Relaxed point defects in CoPS (P213)

Each is one defect in a periodic cell, named by the atoms that it adds and removes. Nearby atoms may have rearranged, and its site needn't be the most stable one. Unless it was free, the lattice is the bulk crystal's, which may come from another functional.

P in place of one S atom (Co64P65S63, charge -1), relaxed in r2SCAN+rVV10:
192
Lattice="10.7797 10.7797 0 10.7797 0 -10.7797 0 10.7797 -10.7797" pbc="T T T"
Co 12.139 12.139 -20.2
Co 14.808 14.836 -20.232
Co 17.53 17.527 -20.199
Co 20.199 20.225 -20.226
S 11.507 10.055 -19.59
S 16.889 15.438 -19.583
P 14.181 14.182 -18.158
P 11.523 12.758 -18.134
P 16.899 18.132 -18.132
S 19.592 19.594 -18.136
Co 12.117 9.419 -17.504
Co 9.447 12.118 -17.532
Co 14.836 12.109 -17.531
Co 12.108 14.808 -17.504
Co 17.516 14.812 -17.5
Co 14.839 17.517 -17.526
Co 20.225 17.505 -17.529
Co 17.505 20.199 -17.505
P 10.054 10.053 -16.902
S 7.359 11.506 -16.896
S 12.756 11.506 -16.901
P 15.43 15.429 -16.91
S 12.757 16.887 -16.902
S 18.141 16.895 -16.895
P 12.757 14.207 -15.46
S 10.055 7.357 -15.442
P 7.355 8.815 -15.439
P 12.747 8.814 -15.439
S 10.054 12.751 -15.446
S 15.438 12.755 -15.45
P 18.132 14.205 -15.439
S 15.444 18.139 -15.442
Co 12.141 6.749 -14.81
Co 9.421 9.446 -14.837
Co 14.811 9.438 -14.835
Co 6.75 12.141 -14.81
Co 12.143 12.141 -14.814
Co 17.528 12.14 -14.81
Co 9.413 14.836 -14.833
Co 14.813 14.84 -14.824
Co 20.2 14.835 -14.835
Co 12.141 17.529 -14.812
Co 17.532 17.532 -14.807
Co 14.81 20.226 -14.835
S 11.507 4.663 -14.201
P 8.817 6.12 -14.204
S 6.117 10.055 -14.202
S 11.508 10.054 -14.203
S 16.895 10.052 -14.203
P 8.818 11.513 -14.207
P 14.21 11.512 -14.21
S 11.509 15.439 -14.206
S 16.897 15.445 -14.199
P 14.208 16.9 -14.207
P 6.119 7.355 -12.743
P 11.512 7.353 -12.742
S 8.812 8.813 -12.747
S 14.201 8.814 -12.746
P 6.119 12.748 -12.744
P 11.512 12.746 -12.748
P 16.899 12.746 -12.746
S 8.813 14.202 -12.746
S 14.201 14.201 -12.746
S 19.593 14.204 -12.747
P 11.51 18.133 -12.747
S 14.203 19.593 -12.746
Co 12.117 4.027 -12.112
Co 9.445 6.725 -12.138
Co 14.835 6.728 -12.146
Co 6.724 9.42 -12.114
Co 12.114 9.418 -12.113
Co 17.504 9.418 -12.115
Co 4.055 12.117 -12.14
Co 9.446 12.115 -12.14
Co 14.835 12.115 -12.139
Co 20.224 12.115 -12.14
Co 6.726 14.81 -12.121
Co 12.115 14.808 -12.115
Co 17.505 14.809 -12.113
Co 9.444 17.505 -12.141
Co 14.834 17.506 -12.139
Co 12.114 20.198 -12.115
P 10.054 4.657 -11.507
S 7.358 6.115 -11.505
S 12.752 6.111 -11.505
P 10.05 10.049 -11.511
P 15.438 10.047 -11.511
P 4.658 10.053 -11.506
S 1.97 11.506 -11.505
S 7.357 11.507 -11.505
S 12.748 11.505 -11.507
S 18.137 11.505 -11.506
P 10.049 15.437 -11.512
P 15.438 15.438 -11.511
S 7.357 16.893 -11.508
S 12.748 16.895 -11.507
S 10.054 1.969 -10.051
S 4.663 7.357 -10.051
S 10.053 7.356 -10.05
S 10.052 12.747 -10.052
S 15.443 12.747 -10.052
S 4.659 12.754 -10.051
S 10.053 18.135 -10.052
P 7.355 3.424 -10.047
P 12.757 3.424 -10.034
S 15.439 7.352 -10.049
P 1.965 8.816 -10.046
P 7.352 8.816 -10.045
P 12.745 8.81 -10.046
P 18.133 8.812 -10.048
P 7.35 14.208 -10.048
P 12.745 14.204 -10.049
Co 9.419 4.056 -9.444
Co 6.749 6.749 -9.418
Co 12.142 6.746 -9.417
Co 4.027 9.447 -9.443
Co 9.419 9.447 -9.446
Co 14.809 9.445 -9.445
Co 6.746 12.142 -9.418
Co 12.141 12.14 -9.419
Co 17.53 12.139 -9.419
Co 9.421 14.835 -9.446
Co 14.809 14.835 -9.446
Co 12.141 17.529 -9.42
P 8.818 0.733 -8.814
S 6.115 4.663 -8.812
S 11.507 4.659 -8.804
P 3.426 6.12 -8.815
P 8.815 6.121 -8.812
P 14.209 6.099 -8.803
S 6.113 10.054 -8.808
S 11.507 10.053 -8.812
S 16.896 10.052 -8.812
P 3.426 11.525 -8.802
P 8.812 11.513 -8.814
P 14.206 11.51 -8.815
S 11.507 15.443 -8.812
P 8.814 16.9 -8.813
P 6.119 1.965 -7.354
S 8.806 3.426 -7.354
P 11.51 7.35 -7.35
P 0.731 7.355 -7.354
P 6.118 7.354 -7.353
S 3.425 8.808 -7.354
S 8.813 8.815 -7.359
S 14.2 8.814 -7.358
P 11.509 12.745 -7.354
P 6.098 12.757 -7.351
S 8.813 14.202 -7.359
S 14.2 14.201 -7.359
Co 4.052 6.72 -6.751
Co 9.445 12.116 -6.75
Co 14.834 12.115 -6.751
Co 6.72 4.027 -6.727
Co 9.438 6.727 -6.748
Co 6.727 9.412 -6.724
Co 12.114 9.42 -6.725
Co 12.114 14.808 -6.725
P 4.658 4.657 -6.122
P 10.043 4.663 -6.115
S 1.968 6.113 -6.117
S 7.356 6.114 -6.117
P 4.665 10.042 -6.116
P 10.048 10.049 -6.122
P 15.438 10.049 -6.122
S 7.354 11.507 -6.12
S 12.748 11.505 -6.116
P 10.049 15.437 -6.122
S 4.662 1.967 -4.664
P 1.964 3.425 -4.659
P 7.354 3.426 -4.66
S 4.662 7.355 -4.663
S 10.051 7.356 -4.664
P 7.354 8.812 -4.66
P 12.746 8.812 -4.66
S 10.052 12.747 -4.662
Co 4.028 4.053 -4.061
Co 9.419 9.445 -4.056
Co 6.749 6.749 -4.031
Co 12.14 12.141 -4.03
P 3.426 0.732 -3.424
S 6.116 4.662 -3.424
P 3.427 6.119 -3.425
P 8.814 6.119 -3.425
S 11.507 10.053 -3.423
P 8.814 11.511 -3.426
P 0.732 1.965 -1.963
S 3.425 3.426 -1.973
P 6.118 7.354 -1.966
S 8.811 8.813 -1.968
P 4.664 4.664 -0.738
P 10.05 10.049 -0.731
